Relaxed structures: amorphous SiO2/HfO2 with an oxide layer of 75% Ce and 25% La

Each slab has the added oxide between SiO2 below and HfO2 above. Learned potentials melted, quenched and relaxed it. DFT then relaxed only its middle, for up to 12 steps.

A slab (Ce6Hf24La2O111Si24), relaxed in r2SCAN:
167
Lattice="10.5 0 0 0 10.5 0 0 0 30" pbc="T T F"
O 1.498 8.148 5.4
O 4.139 8.991 5.53
O 9.318 9.075 5.502
O 3.448 6.298 5.82
O 6.758 9.815 5.769
Si 2.994 7.885 6.003
Si 0.307 8.926 6.191
O 0.81 10.486 6.294
Si 8.231 9.89 6.428
Si 5.265 9.789 6.456
O 5.073 0.924 6.63
O 8.931 0.849 6.82
O 4.364 3.748 6.861
O 0.397 2.699 7.072
Si 3.603 5.219 7.081
Si 0.012 1.104 7.183
Si 4.455 2.186 7.467
O 2.082 4.79 7.511
O 2.825 8.132 7.611
O 10.45 8.149 7.609
O 2.952 1.601 7.666
O 5.263 8.869 7.833
O 8.076 9.159 7.861
Si 1.056 3.74 8.181
O 4.382 6.175 8.188
O 8.307 6.559 8.28
Si 9.045 8.014 8.439
Si 4.171 7.804 8.469
O 0.596 0.721 8.681
O 5.297 2.321 8.866
Si 2.056 1.378 8.999
O 6.665 4.502 8.981
O 10.365 4.466 8.988
O 1.819 2.919 9.418
Si 7.462 5.842 9.451
Si 5.887 3.417 9.94
O 6.518 7.063 9.94
O 2.783 0.207 9.955
O 4.161 8.111 10.041
O 9.161 8.477 10.019
Si 9.931 4.604 10.565
O 8.489 5.435 10.636
O 4.902 4.449 10.736
Si 5.537 7.897 10.911
Si 2.153 9.542 11.028
O 0.604 9.947 10.952
O 6.508 2.438 11.075
O 1.912 7.878 11.123
O 0.561 5.61 11.174
O 9.683 3.272 11.374
Si 9.777 9.145 11.359
O 6.034 9.328 11.413
Ce 5.005 0.726 12
Si 0.904 6.932 11.99
O 5.339 6.845 12.134
Si 4.957 5.202 12.171
O 3.39 2.129 12.312
O 10.068 7.837 12.318
O 3.04 9.836 12.33
O 9.137 10.232 12.419
O 3.433 5.228 12.64
O 0.929 1.229 12.897
La 8.067 3.062 12.982
O 6.116 4.663 13.139
Si 2.093 2.299 13.286
O 1.487 3.791 13.45
O 1.417 6.521 13.5
Si 10.147 0.429 13.565
O 6.303 1.429 13.736
Si 2.314 5.149 13.806
O 8.655 5.202 13.806
Ce 7.326 6.575 13.922
O 4.818 9.993 14.022
O 9.341 1.471 14.47
O 0.363 9.789 14.511
Ce 2.705 9.892 14.712
O 2.6 1.829 14.769
Si 5.845 0.406 14.934
O 3.001 5.093 15.243
O 5.765 6.818 15.245
O 6.976 9.951 15.518
O 8.388 7.407 15.8
O 0.327 5.46 15.905
Ce 0.038 7.605 15.879
O 2.199 8.172 15.945
O 4.937 1.054 16.088
O 2.294 0.183 16.65
Hf 3.436 2.21 16.689
Ce 4.372 6.11 16.655
La 10.414 1.046 16.877
O 9.405 3.417 17
Si 0.26 4.316 16.982
O 9.329 9.578 16.992
O 1.541 3.29 17.098
O 4.777 3.636 17.142
Hf 7.568 8.857 17.051
O 4.275 8.195 17.463
O 0.602 7.548 17.956
Hf 2.26 8.887 18.023
O 6.958 7.598 18.541
O 3.028 1.902 18.607
O 0.245 4.853 18.584
O 4.891 5.886 18.628
O 6.722 10.124 18.617
O 7.265 4.908 18.721
O 0.774 10.209 18.676
O 3.658 9.94 19.047
Hf 5.561 3.701 19.065
Hf 8.86 3.73 19.062
O 7.457 2.363 19.177
Hf 5.295 8.728 19.197
O 10.339 2.24 19.259
Hf 1.767 3.4 19.411
O 3.584 4.143 19.522
O 2.568 7.393 19.619
O 5.265 2.02 20.229
Ce 0.29 6.715 20.193
Hf 7.013 0.746 20.299
Hf 7.153 6.31 20.263
Hf 0.315 0.612 20.416
Hf 3.557 0.879 20.405
Hf 3.765 5.979 20.409
O 8.919 7.394 20.399
O 5.392 7.374 20.668
O 1.87 2.073 20.844
O 8.914 4.781 20.775
O 1.786 5.034 20.837
O 8.891 10.499 20.775
O 5.632 4.816 20.858
O 5.412 10.067 20.883
O 1.929 10.018 20.977
O 0.179 0.81 22.525
O 3.664 0.803 22.519
O 7.184 0.805 22.524
O 0.181 6.059 22.52
O 3.681 6.055 22.523
O 7.162 6.058 22.524
O 0.175 3.536 22.722
O 3.674 3.526 22.706
O 7.169 3.532 22.712
O 0.179 8.782 22.712
O 3.678 8.778 22.714
O 7.181 8.782 22.722
Hf 1.927 4.649 23.003
Hf 8.922 4.647 23.005
Hf 5.419 4.652 23.007
Hf 1.928 9.9 23.005
Hf 5.427 9.893 23.003
Hf 8.931 9.901 23.011
Hf 0.175 2.064 24.108
Hf 3.671 2.063 24.101
Hf 7.172 2.066 24.103
Hf 0.179 7.316 24.102
Hf 3.676 7.312 24.107
Hf 7.176 7.311 24.109
O 1.923 0.772 24.48
O 5.422 0.771 24.467
O 8.929 0.773 24.482
O 1.929 3.214 24.531
O 5.419 3.212 24.531
O 8.918 3.213 24.53
O 1.929 6.022 24.474
O 5.422 6.02 24.485
O 8.924 6.022 24.471
O 1.927 8.464 24.533
O 5.426 8.462 24.534
O 8.931 8.462 24.534

A slab (Ce6Hf24La2O111Si24), relaxed in r2SCAN:
167
Lattice="10.5 0 0 0 10.5 0 0 0 30" pbc="T T F"
O 9.98 6.447 5.369
O 8.835 9.25 5.39
O 1.002 4.284 5.715
O 8.344 1.584 5.796
Si 9.176 7.733 6.008
O 3.7 4.014 6.133
O 8.813 4.104 6.111
O 4.013 0.08 6.171
O 2.123 1.965 6.236
Si 10.143 5.045 6.21
O 7.734 7.048 6.2
O 5.351 8.254 6.163
Si 8.335 0.041 6.319
O 6.27 3.27 6.381
Si 2.203 3.553 6.541
Si 7.845 2.907 6.632
O 1.362 9.98 6.595
O 6.756 10.362 6.658
Si 2.582 0.539 6.823
O 5.545 5.747 6.751
Si 5.262 9.753 6.787
Si 5.084 4.227 6.949
Si 6.294 7.138 6.881
O 10.095 8.07 7.304
O 9.394 0.018 7.574
Si 0.196 9.522 7.66
O 10.331 5.324 7.812
O 1.98 3.914 8.129
O 7.871 2.614 8.247
O 2.798 0.661 8.422
O 6.611 7.559 8.428
O 4.989 9.603 8.374
O 4.756 4.007 8.519
Si 0.583 4.335 8.859
O 10.26 2.956 9.031
O 0.914 9.46 9.108
Si 5.814 8.625 9.386
Si 8.715 3.009 9.572
Si 1.999 0.017 9.731
Si 4.157 3.669 9.954
O 4.714 7.732 10.239
O 8.422 4.454 10.265
O 0.944 4.905 10.335
O 6.786 9.399 10.371
O 0.949 0.951 10.513
O 2.759 3.011 10.523
O 3.895 5.184 10.489
O 5.292 2.708 10.626
O 8.82 1.833 10.688
O 6.346 5.778 10.922
O 3.03 9.947 10.861
Si 4.874 6.345 11.004
Si 10.263 1.544 11.396
Si 1.627 3.845 11.378
Si 7.871 5.511 11.442
O 8.472 6.977 11.694
O 0.465 2.893 11.994
Si 5.239 2.259 12.187
La 7.569 8.992 12.369
Si 3.688 10.127 12.364
O 9.818 0.464 12.544
O 4.04 1.218 12.496
O 4.37 6.363 12.596
O 2.319 4.569 12.659
O 4.952 9.175 12.777
O 6.58 1.828 12.911
O 4.856 3.687 12.943
O 7.785 4.718 12.858
Si 3.818 4.908 13.179
O 2.654 9.822 13.604
Si 9.338 0.803 14.083
O 9.077 2.41 14.24
Ce 7.097 3.472 14.411
O 8.213 10.218 14.451
Ce 3.893 7.995 14.632
O 3.841 5.115 14.739
O 0.102 0.688 15.1
O 1.986 6.786 15.216
Ce 2.223 0.664 15.543
O 1.697 2.926 15.674
O 5.403 7.394 15.707
O 9.256 7.962 15.716
Hf 2.292 4.813 15.975
O 6.351 4.768 15.962
O 7.467 2.003 16.147
O 3.751 9.642 16.232
Ce 9.925 2.622 16.518
Hf 0.524 7.42 16.466
O 1.246 9.264 16.472
O 8.787 4.263 16.94
O 0.558 5.338 16.861
Ce 8.338 9.342 16.93
Si 6.62 1.83 17.497
O 5.082 2.201 17.45
O 3.486 5.055 17.51
Ce 5.859 5.969 17.512
O 9.615 0.729 17.697
O 2.073 0.85 17.742
O 6.84 0.27 18.015
O 7.045 7.941 17.985
Hf 2.765 9.309 18
O 9.768 7.348 18.249
O 1.805 7.448 18.185
Hf 9.535 5.299 18.487
O 0.38 2.974 18.6
O 4.234 7.554 18.701
O 7.505 2.515 18.757
O 7.607 5.692 19.084
Hf 2.886 5.949 19.221
Hf 0.405 0.878 19.258
La 3.998 2.317 19.521
O 5.465 4.387 19.497
O 1.148 9.558 19.48
O 3.822 10.174 19.483
O 0.814 5.644 19.58
O 8.797 9.43 19.565
Hf 7.591 0.543 19.948
Hf 0.509 7.764 20.013
Hf 7.618 7.773 19.981
O 2.725 4.252 20.25
Hf 7.182 3.828 20.259
O 9.255 4.206 20.254
Hf 4.576 8.604 20.414
O 6.351 9.492 20.407
O 1.801 1.794 20.546
Hf 0.797 3.7 20.45
O 9.384 1.373 20.653
O 6.099 1.834 20.735
O 2.47 7.301 20.746
O 5.87 7 20.769
O 9.315 6.997 20.799
O 0.595 2.991 22.363
O 4.094 2.989 22.367
O 7.598 2.994 22.369
O 0.6 8.24 22.376
O 4.109 8.243 22.374
O 7.604 8.245 22.379
O 0.6 0.466 22.558
O 4.1 0.467 22.564
O 7.601 0.47 22.57
O 0.6 5.719 22.562
O 4.1 5.72 22.562
O 7.6 5.721 22.569
Hf 2.349 1.585 22.848
Hf 5.849 1.585 22.855
Hf 9.351 1.586 22.852
Hf 2.351 6.836 22.857
Hf 5.852 6.837 22.861
Hf 9.352 6.839 22.862
Hf 0.598 4.249 23.947
Hf 4.096 4.25 23.948
Hf 7.598 4.25 23.953
Hf 0.602 9.503 23.954
Hf 4.101 9.501 23.956
Hf 7.602 9.503 23.96
O 2.347 2.96 24.317
O 5.847 2.96 24.322
O 9.349 2.961 24.321
O 2.354 8.211 24.326
O 5.852 8.213 24.331
O 9.352 8.212 24.334
O 2.348 0.153 24.38
O 5.848 0.153 24.384
O 9.355 0.154 24.381
O 2.349 5.399 24.378
O 5.846 5.399 24.384
O 9.351 5.4 24.382

A slab (Ce6Hf24La2O111Si24), relaxed in r2SCAN:
167
Lattice="10.5 0 0 0 10.5 0 0 0 30" pbc="T T F"
O 6.786 10.088 5.444
O 9.535 0.22 5.65
O 4.285 0.281 5.638
O 1.712 0.873 5.573
O 4.627 8.132 5.704
O 7.779 2.079 6.004
O 3.583 2.873 5.996
O 4.343 5.45 5.951
O 2.183 6.984 6.019
Si 5.308 9.598 6.055
Si 8.001 0.454 6.182
Si 3.167 1.306 6.205
O 9.868 6.897 6.329
Si 0.483 0.132 6.384
Si 3.774 6.914 6.415
O 8.024 4.979 6.595
O 0.832 9.074 6.658
Si 4.42 4.039 6.779
Si 0.841 7.464 6.807
Si 7.532 3.424 6.928
O 5.934 3.531 6.986
Si 8.569 6.41 7.218
O 7.524 7.674 7.46
O 5.565 9.463 7.652
O 7.997 10.326 7.712
O 0.487 0.898 7.831
O 3.092 1.121 7.81
O 3.866 6.94 8.06
Si 7.041 9.083 8.214
O 8.294 2.97 8.279
O 3.903 4.361 8.293
O 1.005 6.893 8.331
O 9.058 6.115 8.728
Si 1.804 0.98 8.776
Si 3.947 5.738 9.166
Si 10.357 6.678 9.463
O 1.623 2.345 9.643
Si 8.103 2.186 9.698
O 2.061 10.255 9.796
O 6.722 1.321 9.917
O 7.149 9.161 9.876
O 5.379 5.834 9.974
O 9.747 8.088 10.027
O 9.345 1.202 10.189
O 2.848 6.092 10.275
O 4.59 10.44 10.344
O 0.354 5.638 10.583
Si 6.116 0.098 10.826
Si 8.35 8.277 10.825
O 8.339 3.176 11.006
Si 3.111 10.399 11.042
O 7.573 6.908 11.084
Si 1.791 2.532 11.236
Si 1.792 5.489 11.334
Si 6.066 6.289 11.403
Si 9.381 2.056 11.628
O 2.36 3.986 11.587
O 2.778 1.358 11.758
O 0.36 2.572 12.009
O 8.721 9.12 12.101
O 5.254 7.469 12.159
O 2.948 9.325 12.182
O 6.371 10.255 12.312
O 6.279 5.021 12.392
O 8.765 1.214 12.842
O 1.732 6.197 12.755
O 0.466 10.395 12.988
Si 9.405 10.22 13.134
Ce 3.365 7.616 13.431
O 4.19 5.509 13.801
Si 5.802 5.176 13.973
Ce 6.685 8.715 14.304
O 3.147 2.512 14.367
Ce 1.991 0.613 14.516
O 8.792 9.626 14.502
O 6.532 6.494 14.589
Ce 2.391 4.507 14.762
O 4.561 8.841 14.786
O 5.879 3.84 14.876
O 1.686 8.923 14.922
O 5.725 0.687 15.477
O 2.475 6.613 15.477
O 0.349 1.129 15.673
Hf 4.788 2.409 15.896
O 8.393 4.506 16.247
Si 1.973 7.958 16.188
O 0.865 4.363 16.284
O 3.374 0.828 16.375
O 6.804 8.825 16.403
O 3.547 4.151 16.499
Ce 9.537 2.965 16.59
La 9.489 9.749 16.734
Hf 4.782 9.841 16.653
O 8.283 1.225 16.973
O 3.15 8.593 17.106
O 0.739 7.867 17.231
O 5.782 2.619 17.657
La 6.679 5.046 17.7
Ce 1.904 4.688 18.253
O 0.418 2.8 18.512
O 5.495 7.013 18.467
O 5.712 10.112 18.49
O 8.231 6.83 18.648
Hf 7.154 1.423 18.709
O 8.235 3.202 18.703
O 0.517 10.266 18.653
O 3.055 2.919 18.825
O 8.28 9.976 18.8
O 2.753 6.632 18.85
Hf 1.905 8.539 18.984
O 3.05 10.267 18.951
Hf 6.906 8.358 19.054
Hf 1.745 1.362 19.257
O 0.192 5.068 19.69
O 5.478 4.803 19.846
O 0.241 8.218 20.129
O 5.606 1.51 20.213
Hf 9.587 3.218 20.21
Hf 4.344 6.59 20.172
Hf 9.426 6.577 20.248
Hf 4.4 3.205 20.316
Hf 9.662 10.119 20.299
Hf 4.511 10.233 20.329
O 8.32 1.383 20.572
O 5.568 8.445 20.551
O 0.331 1.396 20.653
O 3.048 8.402 20.708
O 3.087 1.389 20.835
O 3.108 4.86 20.752
O 8.414 4.862 20.815
O 8.256 8.388 20.763
O 4.232 3.142 22.396
O 9.483 3.138 22.392
O 4.232 6.641 22.394
O 9.481 6.637 22.392
O 4.232 10.139 22.395
O 9.481 10.136 22.393
O 1.703 3.138 22.591
O 6.954 3.137 22.59
O 1.704 6.64 22.589
O 6.953 6.637 22.588
O 1.704 10.14 22.59
O 6.953 10.138 22.588
Hf 2.816 1.389 22.879
Hf 8.066 1.388 22.875
Hf 2.817 4.891 22.879
Hf 8.067 4.888 22.875
Hf 2.818 8.39 22.878
Hf 8.066 8.388 22.875
Hf 0.229 3.137 23.978
Hf 5.481 3.138 23.98
Hf 0.229 6.637 23.978
Hf 5.48 6.637 23.979
Hf 0.23 10.137 23.979
Hf 5.48 10.137 23.979
O 9.432 1.39 24.35
O 1.375 1.387 24.402
O 4.183 1.391 24.353
O 6.625 1.387 24.401
O 1.373 4.888 24.401
O 4.183 4.894 24.354
O 6.625 4.887 24.4
O 9.432 4.889 24.351
O 1.375 8.388 24.402
O 4.183 8.391 24.354
O 6.626 8.387 24.398
O 9.432 8.388 24.35

A slab (Ce6Hf24La2O111Si24), relaxed in r2SCAN:
167
Lattice="10.5 0 0 0 10.5 0 0 0 29" pbc="T T F"
O 10.209 9.089 5.048
O 7.659 10.104 5.038
O 9.969 1.146 5.135
O 5.078 9.391 5.113
O 5.818 1.536 5.153
O 4.571 6.675 5.229
O 2.568 8.235 5.248
O 1.618 2.688 5.398
Si 6.171 0 5.614
O 4.926 4.071 5.599
O 2.42 5.132 5.639
Si 9.177 10.267 5.568
Si 4.148 8.184 5.702
O 7.561 3.459 5.787
Si 1.2 8.951 5.762
O 1.77 10.483 5.774
Si 0.911 1.338 5.904
Si 6.017 2.934 5.992
Si 4.015 5.354 6.017
Si 1.333 4.062 6.233
O 10.188 4.301 6.239
Si 8.727 3.839 6.877
O 0.701 8.116 7.066
O 6.209 0.022 7.244
O 9.097 10.41 7.208
O 4.386 8.223 7.325
O 0.667 1.459 7.504
O 5.759 2.565 7.563
O 4.184 5.686 7.626
O 8.077 5.046 7.738
O 8.884 2.545 7.85
O 1.819 3.884 7.754
Si 9.695 1.157 8.094
Si 5.887 1.155 8.354
Si 4.749 7.035 8.385
O 4.351 0.668 8.636
O 6.361 6.863 8.595
Si 0.97 7.788 8.601
O 0.973 6.195 8.864
Si 6.99 5.395 8.98
Si 1.618 4.695 9.132
O 2.391 8.411 9.1
O 5.756 4.358 9.423
O 9.771 0.764 9.637
O 0.08 8.793 9.599
O 6.79 1.199 9.713
O 3.098 4.713 9.739
O 1.867 0.597 9.777
O 4.402 7.351 9.943
Si 3.474 0.805 9.959
O 0.532 3.899 10.067
Si 0.478 10.323 10.167
Si 4.394 3.915 10.288
O 7.849 5.577 10.33
O 3.866 2.329 10.422
Si 3.295 8.403 10.452
O 3.829 9.91 10.824
Si 7.219 1.067 11.329
Si 0.42 4.29 11.643
O 1.563 5.416 11.731
O 7.69 10.049 11.706
O 4.643 4.407 11.769
O 2.533 7.84 11.767
O 0.464 10.285 11.771
Si 8.113 5.758 11.902
O 8.217 2.167 11.967
O 9.537 4.984 12.144
O 5.81 1.263 12.164
O 8.252 7.321 12.291
O 0.53 3.092 12.698
Si 2.105 6.57 12.708
O 5.519 7.231 12.827
Ce 9.879 8.671 12.888
O 7.188 4.98 12.976
Ce 6.427 8.983 13.273
Hf 5.147 5.331 13.409
O 3.652 1.105 13.538
La 1.456 1.146 13.576
Si 5.151 1.628 13.616
O 0.805 7.037 13.573
O 3.19 5.978 13.704
Ce 8.799 3.139 13.876
O 5.206 3.187 14.143
O 8.401 9.197 14.339
O 0.529 9.682 14.383
O 6.062 0.737 14.672
O 9.836 1.571 14.83
O 5.675 8.671 15.347
O 5.335 5.634 15.457
O 7.609 3.268 15.675
O 9.91 4.758 15.719
Ce 1.079 6.378 15.846
Ce 9.65 9.997 16.091
O 2.904 7.398 16.262
O 10.279 7.894 16.348
Ce 5.234 3.58 16.425
O 3.865 0.675 16.531
O 3.056 4.241 16.514
Hf 4.77 7.263 16.565
Hf 5.76 10.446 16.576
Hf 8.659 4.164 17.145
O 7.718 9.87 17.448
O 6.739 4.818 17.522
O 6.094 1.771 17.624
O 0.522 10.485 17.712
O 5.166 8.943 17.8
O 1.087 5.658 18.046
Hf 2.666 0.522 18.071
O 1.625 2.309 18.187
O 9.321 2.713 18.258
Hf 2.45 4.083 18.359
O 4.862 6.392 18.474
O 2.423 9.116 18.578
O 4.279 3.473 18.796
O 8.701 5.465 18.907
Hf 6.608 5.642 19.331
O 9.511 7.995 19.32
O 4.092 0.664 19.445
Hf 7.919 9.408 19.38
Hf 0.586 9.262 19.514
Hf 0.062 1.976 19.57
Hf 5.542 2.023 19.564
Hf 10.48 6.03 19.648
O 9.437 0.17 19.767
La 4.216 8.408 19.784
O 6.732 0.387 20.128
O 1.019 4.019 20.064
O 6.819 7.619 20.06
O 1.469 0.538 20.155
O 6.623 3.837 20.157
O 1.43 7.43 20.191
O 0.138 2.214 21.758
O 5.389 2.216 21.762
O 0.143 5.717 21.761
O 5.392 5.715 21.762
O 0.141 9.219 21.761
O 5.391 9.217 21.763
O 2.666 2.216 21.96
O 7.917 2.215 21.958
O 2.67 5.714 21.959
O 7.92 5.715 21.956
O 2.669 9.216 21.959
O 7.918 9.216 21.965
Hf 1.556 0.464 22.244
Hf 6.806 0.465 22.248
Hf 1.556 3.965 22.245
Hf 6.805 3.965 22.245
Hf 1.558 7.465 22.245
Hf 6.807 7.465 22.247
Hf 4.141 2.215 23.349
Hf 9.393 2.214 23.346
Hf 4.144 5.714 23.348
Hf 9.392 5.714 23.346
Hf 4.143 9.215 23.348
Hf 9.396 9.214 23.349
O 0.191 0.466 23.718
O 5.439 0.467 23.72
O 0.188 3.965 23.716
O 5.439 3.964 23.718
O 0.19 7.466 23.717
O 5.44 7.463 23.719
O 2.998 0.466 23.771
O 8.25 0.467 23.773
O 2.997 3.966 23.774
O 8.247 3.965 23.769
O 2.999 7.466 23.77
O 8.249 7.462 23.773

A slab (Ce6Hf24La2O111Si24), relaxed in r2SCAN:
167
Lattice="10.5 0 0 0 10.5 0 0 0 30" pbc="T T F"
O 7.376 3.233 5.211
O 6.539 0.26 5.619
Si 7.037 1.801 5.996
O 9.09 5.178 6.111
O 6.461 5.6 6.165
Si 7.638 4.477 6.252
O 8.537 1.467 6.524
O 4.227 7.091 6.625
O 10.352 9.984 6.58
O 5.668 2.308 6.736
O 6.605 8.215 6.683
O 0.634 2.072 6.804
O 10.481 7.232 6.839
Si 6.073 9.755 6.835
Si 5.798 6.813 6.994
O 4.453 9.65 6.972
Si 9.944 0.983 7.11
O 2.06 8.692 7.106
O 3.15 3.108 7.201
O 0.946 4.693 7.213
Si 10.15 5.696 7.236
Si 3.575 8.362 7.442
Si 0.469 8.68 7.356
Si 1.544 3.213 7.542
O 7.687 3.846 7.75
Si 4.573 2.698 7.862
O 6.627 10.364 8.251
O 5.784 6.479 8.601
O 9.738 0.863 8.711
O 9.519 5.755 8.729
O 4.537 1.378 8.818
O 5.279 3.87 8.776
O 0.088 8.867 8.938
O 3.736 7.984 9.031
O 1.504 2.949 9.13
Si 6.876 3.673 9.134
Si 5.978 0.838 9.383
O 6.959 2.121 9.61
Si 5.027 7.215 9.809
Si 9.869 10.153 9.94
O 7.662 4.555 10.232
Si 9.149 5.248 10.198
O 2.188 0.588 10.261
Si 1.229 1.875 10.341
O 8.315 9.723 10.339
O 10.399 4.302 10.585
O 6.156 8.084 10.572
O 5.843 0.09 10.781
O 4.381 6.209 10.847
O 10.271 1.252 10.857
Si 6.925 9.408 11.097
O 0.145 9.478 11.328
O 9.08 6.319 11.406
Ce 2.219 9.256 11.424
O 2.27 5.165 11.734
O 1.481 2.717 11.75
Si 0.954 4.259 11.831
Si 3.844 5.396 12.151
O 4.762 4.146 12.537
O 3.863 9.335 12.575
O 7.088 9.448 12.716
O 8.009 1.59 13.013
Si 9.326 5.884 12.975
O 10.484 4.721 13.052
Ce 10.471 1.095 13.226
O 3.774 6.47 13.359
O 1.692 10.429 13.368
Si 7.527 0.205 13.706
O 7.978 5.38 13.713
O 9.834 7.211 13.722
La 6.559 3.532 13.807
O 1.212 2.633 14.295
O 8.886 10.059 14.37
Ce 3.713 10.041 14.636
O 6.278 0.559 14.702
Si 4.088 6.7 14.933
O 4.759 8.172 15.097
Ce 8.441 7.855 15.154
O 5.139 5.502 15.393
O 9.717 1.749 15.504
Si 0.512 2.708 15.731
O 2.704 6.577 15.753
O 2.328 9.342 15.921
O 6.562 3.269 16.214
O 10.25 8.234 16.258
O 0.163 4.181 16.361
O 4.237 1.242 16.535
O 7.705 9.293 16.692
O 7.577 6.558 16.81
O 1.407 1.939 16.868
Ce 6.362 0.988 17.015
Hf 6.154 5.09 17.021
Hf 1.612 7.732 16.95
La 10.008 10.444 17.056
Si 10.378 4.705 17.858
O 0.267 6.273 18.021
Ce 3.148 2.167 18.125
O 5.421 6.768 18.07
O 8.263 1.291 18.161
O 5.655 9.731 18.233
Hf 7.027 8.079 18.264
O 1.263 9.314 18.323
O 8.886 4.375 18.378
O 4.989 4.21 18.538
O 2.685 6.811 18.539
O 1.042 4.128 18.963
O 4.985 1.541 19.195
O 8.432 9.424 19.252
O 1.354 1.284 19.479
O 8.215 6.811 19.663
Hf 4.397 6.914 19.772
Hf 1.314 6.224 19.884
Hf 8.383 1.16 20.115
O 3.398 8.611 20.096
O 7.139 2.838 20.242
O 5.97 8.174 20.192
Hf 1.554 9.803 20.215
Hf 4.984 10.018 20.173
O 3.163 3.08 20.289
Hf 8.341 4.577 20.296
Hf 5.206 3.454 20.359
O 0.418 7.949 20.444
O 9.659 2.73 20.549
Hf 1.155 2.884 20.626
Hf 8.968 8.292 20.699
O 6.389 5.217 20.814
O 6.725 0.282 20.941
O 10.174 5.37 20.919
O 3.074 5.737 20.866
O 10.064 10.483 20.911
O 3.199 0.337 20.955
O 1.392 4.121 22.512
O 4.886 4.122 22.511
O 8.389 4.127 22.506
O 1.386 9.373 22.509
O 4.895 9.374 22.507
O 8.385 9.375 22.509
O 1.388 1.397 22.709
O 4.891 1.398 22.702
O 8.389 1.402 22.693
O 1.391 6.647 22.704
O 4.889 6.649 22.7
O 8.388 6.65 22.702
Hf 3.138 0.285 22.992
Hf 6.641 0.282 22.991
Hf 10.136 0.285 22.993
Hf 3.14 5.532 22.997
Hf 6.638 5.534 22.992
Hf 10.138 5.536 22.992
Hf 1.389 2.87 24.096
Hf 4.891 2.867 24.094
Hf 8.389 2.869 24.088
Hf 1.389 8.119 24.092
Hf 4.89 8.119 24.092
Hf 8.388 8.119 24.093
O 3.14 1.719 24.52
O 6.643 1.718 24.517
O 10.134 1.721 24.519
O 3.138 4.16 24.47
O 6.637 4.159 24.462
O 10.137 4.162 24.463
O 3.141 6.971 24.52
O 6.637 6.968 24.519
O 10.139 6.97 24.518
O 3.139 9.412 24.461
O 6.638 9.411 24.467
O 10.134 9.412 24.464
